Relaxed structures: amorphous Ta80Y13Al7 oxide

A learned potential made each cell by melting and quenching, and DFT then relaxed it at 0 K.

A cell of the glass, with its volume free (Al2O69Ta24Y4), relaxed in r2SCAN+rVV10:
99
Lattice="10.9885 0 0 0 10.9885 0 0 0 10.9885" pbc="T T T"
Y 4.747 6.891 -0.001
O 8.947 7.491 0.006
O 7.744 3.152 0.239
Ta 9.859 9.576 0.263
Y 0.127 1.699 0.703
O 5.187 2.026 0.825
O 0.255 4.286 0.825
O 6.46 8.259 0.85
O 6.536 5.65 1.017
O 0.643 8.973 1.056
Ta 2.492 9.925 1.153
O 9.71 0.146 1.347
O 2.706 2.969 1.305
O 1.687 0.504 1.567
Ta 7.76 6.958 1.561
O 4.298 10.321 1.718
Y 6.402 3.444 1.947
O 4.216 7.674 2.044
O 9.47 8.632 2.147
O 9.013 5.672 2.297
O 7.065 10.485 2.318
O 9.84 2.633 2.424
Ta 5.722 9.298 2.407
Ta 10.394 4.353 2.655
O 3.301 5.261 2.679
O 1.001 6.813 2.816
O 2.239 9.019 2.846
Ta 0.211 8.548 3.074
Ta 2.888 3.476 3.233
Y 8.79 0.484 3.318
Ta 2.976 7.078 3.332
O 6.853 7.425 3.26
O 7.215 2.072 3.423
O 1.051 4.146 3.407
O 4.626 2.717 3.514
O 1.889 1.804 3.96
O 6.243 4.594 4.035
O 0.125 10.397 3.96
O 5.273 9.429 4.255
O 4.368 6.819 4.59
O 10.19 7.721 4.57
O 9.801 4.486 4.731
Ta 6.222 6.26 4.828
O 2.041 7.956 4.934
O 8.018 10.055 4.869
Ta 6.056 2.48 4.974
Ta 0.874 0.825 5.11
O 10.048 1.611 5.057
O 2.982 4.2 5.085
O 8.01 6.187 5.504
O 5.822 0.729 5.637
Al 9.299 3.054 5.73
Ta 9.873 6.308 5.693
Ta 6.448 9.91 5.707
O 2.238 10.714 5.814
O 7.597 2.98 5.863
O 0.721 5.748 6.064
O 6.228 7.978 6.234
O 1.269 2.563 6.531
O 4.992 3.111 6.494
Ta 2.224 8.914 6.529
Ta 1.915 4.405 6.568
O 5.512 5.672 6.615
O 0.464 8.931 7.038
O 4.287 9.443 7.239
O 3.097 7.296 7.377
O 9.717 3.168 7.455
O 9.65 6.747 7.542
O 7.296 10.006 7.527
O 0.129 0.583 7.622
Ta 4.951 7.367 7.583
O 3.208 4.746 7.827
Ta 5.077 4.18 8.026
Ta 0.229 2.355 8.318
O 0.833 4.298 8.435
O 6.902 3.993 8.499
O 2.141 9.874 8.496
Al 0.339 10.019 8.561
O 7.857 1.545 8.82
O 5.18 5.985 8.984
Ta 7.153 10.893 9.112
O 5.297 8.402 9.247
Ta 3.902 9.835 9.205
O 5.314 0.183 9.363
O 4.382 2.995 9.406
Ta 9.926 6.81 9.409
O 10.278 8.755 9.362
Ta 8.337 3.363 9.541
O 9.113 5.121 9.715
O 10.074 2.435 9.863
O 1.637 2.574 9.95
O 0.646 6.363 9.966
O 0.067 10.823 10.227
Ta 1.449 4.627 10.333
O 8.126 10.052 10.442
O 3.132 0.247 10.474
O 3.239 8.72 10.662
O 3.056 5.323 10.757
Ta 3.657 2.055 10.868
